Relaxed point defects in CdCaO2 (I41/amd)

Each is one defect in a periodic cell, named by the atoms that it adds and removes. Nearby atoms may have rearranged, and its site needn't be the most stable one. Unless it was free, the lattice is the bulk crystal's, which may come from another functional.

La in place of one Ca atom (Ca31Cd32LaO64, charge +1), relaxed in r2SCAN:
128
Lattice="0 -9.5195 -9.4307 -9.5195 0 -9.4307 9.5195 0 -9.4307" pbc="T T T"
O 0.001 -7.109 -23.57
O -2.372 -7.154 -21.234
O 2.372 -7.154 -21.234
Ca 0 -7.091 -21.175
O 0 -4.754 -21.211
O -4.761 -7.141 -18.857
Ca -2.383 -7.138 -18.857
O 0 -7.137 -18.851
Ca 2.384 -7.138 -18.857
O 4.761 -7.141 -18.857
O -2.378 -4.761 -18.866
Cd 0 -4.758 -18.858
O 2.378 -4.761 -18.866
O 0 -2.379 -18.862
O -7.154 -7.148 -16.49
Cd -4.755 -7.135 -16.507
O -2.381 -7.137 -16.5
Cd 0 -7.142 -16.502
O 2.382 -7.137 -16.499
Cd 4.755 -7.135 -16.507
O 7.154 -7.148 -16.489
O -4.76 -4.759 -16.509
Ca -2.381 -4.763 -16.504
O 0 -4.761 -16.507
Ca 2.381 -4.763 -16.504
O 4.76 -4.759 -16.509
O -2.365 -2.372 -16.489
Cd 0 -2.421 -16.54
O 2.366 -2.372 -16.489
O 0 0 -16.535
O -4.758 -7.138 -14.153
O 0 -7.14 -14.152
O 4.757 -7.138 -14.153
O -4.762 -2.381 -14.153
O 4.762 -2.381 -14.153
O -2.411 0 -14.153
O 2.41 0.001 -14.154
Cd -7.101 -7.1 -14.146
Cd -2.377 -7.142 -14.146
Cd 2.377 -7.142 -14.146
Cd 7.101 -7.101 -14.146
O -7.138 -4.757 -14.139
Ca -4.759 -4.759 -14.146
O -2.381 -4.762 -14.139
Ca 0 -4.779 -14.146
O 2.382 -4.762 -14.139
Ca 4.76 -4.759 -14.146
O 7.139 -4.757 -14.139
Cd -2.419 -2.419 -14.146
O 0 -2.411 -14.139
Cd 2.419 -2.419 -14.146
La -0.002 0 -14.146
Ca -4.757 -7.138 -11.789
O -2.383 -7.137 -11.793
Ca 0 -7.143 -11.791
O 2.382 -7.137 -11.793
Ca 4.757 -7.138 -11.789
Cd -7.135 -4.754 -11.785
O -4.759 -4.76 -11.784
Cd -2.384 -4.764 -11.785
O 0 -4.766 -11.781
Cd 2.384 -4.764 -11.785
O 4.76 -4.76 -11.784
Cd 7.136 -4.754 -11.785
O -7.137 -2.381 -11.793
Ca -4.763 -2.381 -11.789
O -2.372 -2.365 -11.803
O 2.372 -2.365 -11.803
Ca 4.763 -2.381 -11.789
O 7.137 -2.381 -11.793
O -4.761 0 -11.785
Cd -2.42 0 -11.752
O 0 0 -11.757
Cd 2.421 0 -11.752
O 4.761 0 -11.785
Ca 0 -2.428 -11.744
Ca -2.381 -7.135 -9.435
O 0 -7.14 -9.431
Ca 2.381 -7.135 -9.435
Cd -4.76 -4.76 -9.431
O -2.378 -4.758 -9.436
Cd 0 -4.761 -9.428
O 2.378 -4.758 -9.436
Cd 4.76 -4.76 -9.431
Ca -7.138 -2.383 -9.435
O -4.761 -2.378 -9.426
Ca -2.383 -2.38 -9.426
O 0 -2.382 -9.42
Ca 2.384 -2.38 -9.427
O 4.761 -2.378 -9.426
Ca 7.139 -2.383 -9.435
O -7.138 0.001 -9.442
Cd -4.758 0 -9.434
O -2.379 0 -9.431
Cd 0 0 -9.407
O 2.379 0 -9.431
Cd 4.758 0 -9.434
O 7.137 0 -9.441
Cd 0 -7.098 -7.11
Ca -2.381 -4.757 -7.073
O 0 -4.758 -7.077
Ca 2.381 -4.757 -7.073
Cd -4.755 -2.384 -7.076
O -2.381 -2.382 -7.069
Cd 0 -2.377 -7.071
O 2.382 -2.382 -7.069
Cd 4.755 -2.384 -7.076
Ca -7.091 0 -7.118
O -4.754 0 -7.081
Ca -2.377 0 -7.07
O 0 0 -7.076
Ca 2.376 0 -7.07
O 4.754 0 -7.081
Ca 7.092 0 -7.117
Ca 0 -4.74 -4.715
Cd -2.377 -2.377 -4.715
O 0 -2.379 -4.721
Cd 2.377 -2.377 -4.715
Ca -4.74 0 -4.716
O -2.379 0 -4.709
Ca 0 0 -4.715
O 2.379 0 -4.709
Ca 4.74 0.001 -4.715
Ca 0 -2.376 -2.36
Cd -2.377 0 -2.36
O 0 0 -2.355
Cd 2.377 0 -2.36
Cd 0 0 -0.024

La in place of one Ca atom (Ca15Cd16LaO32, charge +1), loosely relaxed in HSE06:
64
Lattice="-9.5195 0 0 0 -9.5195 0 -4.7597 -4.7597 9.4307" pbc="T T T"
O -4.761 -7.141 0.017
O -7.143 -4.761 0
Cd -4.76 -4.76 0.014
O -2.376 -4.761 0
O -4.762 -2.378 0.018
O -9.521 -9.52 2.33
Ca -7.096 -9.518 2.304
O -4.76 -9.519 2.34
Ca -2.426 -9.519 2.3
Cd -9.519 -7.102 2.312
Cd -4.761 -7.131 2.35
Cd -9.518 -2.418 2.312
Cd -4.76 -2.388 2.35
O -7.157 -7.144 2.367
O -2.362 -7.145 2.368
O -9.518 -4.76 2.35
Ca -7.136 -4.759 2.352
O -4.759 -4.76 2.352
Ca -2.382 -4.758 2.354
O -7.156 -2.373 2.368
O -2.362 -2.373 2.369
La -9.515 -9.52 4.713
O -7.126 -9.519 4.702
Ca -4.762 -9.52 4.706
O -2.393 -9.518 4.7
O -9.518 -7.125 4.719
Cd -7.104 -7.106 4.709
O -4.759 -7.138 4.698
Cd -2.416 -7.104 4.71
O -11.901 -4.76 4.724
Ca -9.521 -4.76 4.713
O -7.141 -4.76 4.722
Ca -4.761 -4.76 4.711
O -9.518 -2.394 4.719
Cd -7.103 -2.414 4.71
O -4.757 -2.381 4.697
Cd -2.414 -2.416 4.71
O -11.892 -11.883 7.051
Ca -9.518 -11.942 7.12
O -7.145 -11.882 7.052
Ca -4.759 -11.9 7.066
Cd -11.937 -9.52 7.109
O -9.522 -9.52 7.091
Cd -7.103 -9.52 7.108
O -4.759 -9.518 7.069
O -11.892 -7.158 7.052
O -7.144 -7.158 7.052
Ca -9.518 -7.096 7.12
Ca -4.759 -7.136 7.067
Cd -11.907 -4.761 7.071
O -9.519 -4.76 7.079
Cd -7.13 -4.76 7.07
O -4.759 -4.758 7.07
Ca -11.905 -11.895 9.426
Ca -7.137 -11.895 9.425
O -4.761 -11.896 9.42
Cd -4.759 -9.519 9.425
Ca -11.905 -7.146 9.426
Ca -7.138 -7.145 9.425
O -4.761 -7.142 9.421
O -11.896 -4.76 9.404
Cd -9.518 -4.76 9.425
O -7.14 -4.76 9.402
Cd -4.759 -4.759 9.407

La in place of one Ca atom (Ca15Cd16LaO32, atomic moments summing to 0.6 μB), loosely relaxed in HSE06:
64
Lattice="-9.5195 0 0 0 -9.5195 0 -4.7597 -4.7597 9.4307" pbc="T T T"
O -4.76 -7.142 0.009
O -7.142 -4.76 0.012
Cd -4.76 -4.76 0.014
O -2.376 -4.76 0.013
O -4.76 -2.376 0.007
O -9.522 -9.521 2.339
Ca -7.095 -9.518 2.308
Ca -2.428 -9.519 2.301
Cd -9.519 -7.103 2.308
Cd -9.519 -2.418 2.31
O -4.761 -9.519 2.351
O -7.157 -7.145 2.354
Cd -4.76 -7.131 2.352
O -2.362 -7.146 2.354
O -9.519 -4.76 2.364
Ca -7.137 -4.759 2.352
O -4.759 -4.76 2.362
Ca -2.381 -4.759 2.354
O -7.156 -2.373 2.354
Cd -4.759 -2.389 2.351
O -2.363 -2.373 2.355
La -9.513 -9.517 4.71
O -7.127 -9.519 4.689
Ca -4.761 -9.52 4.706
O -2.39 -9.519 4.686
O -9.519 -7.126 4.735
Cd -7.103 -7.105 4.709
O -4.759 -7.138 4.712
Cd -2.416 -7.102 4.709
Ca -9.521 -4.759 4.713
O -7.14 -4.759 4.708
Ca -4.76 -4.76 4.709
O -2.381 -4.759 4.711
O -9.519 -2.391 4.738
Cd -7.102 -2.414 4.709
O -4.758 -2.381 4.71
Cd -2.415 -2.416 4.71
O -11.894 -11.885 7.066
Ca -9.519 -11.947 7.123
O -7.146 -11.884 7.065
Ca -4.76 -11.899 7.065
Cd -11.939 -9.52 7.113
O -9.521 -9.521 7.083
Cd -7.102 -9.52 7.113
O -4.76 -9.518 7.057
O -11.893 -7.155 7.065
O -7.144 -7.156 7.065
Ca -9.518 -7.094 7.12
Ca -4.759 -7.137 7.067
Cd -11.907 -4.76 7.071
O -9.518 -4.761 7.069
Cd -7.131 -4.76 7.069
O -4.759 -4.759 7.057
Ca -11.904 -11.894 9.426
Ca -7.137 -11.894 9.424
O -4.76 -11.898 9.406
Cd -4.758 -9.519 9.426
Ca -11.905 -7.147 9.425
Ca -7.136 -7.145 9.425
O -4.76 -7.14 9.408
O -11.897 -4.76 9.417
Cd -9.517 -4.759 9.427
O -7.138 -4.759 9.414
Cd -4.758 -4.759 9.406
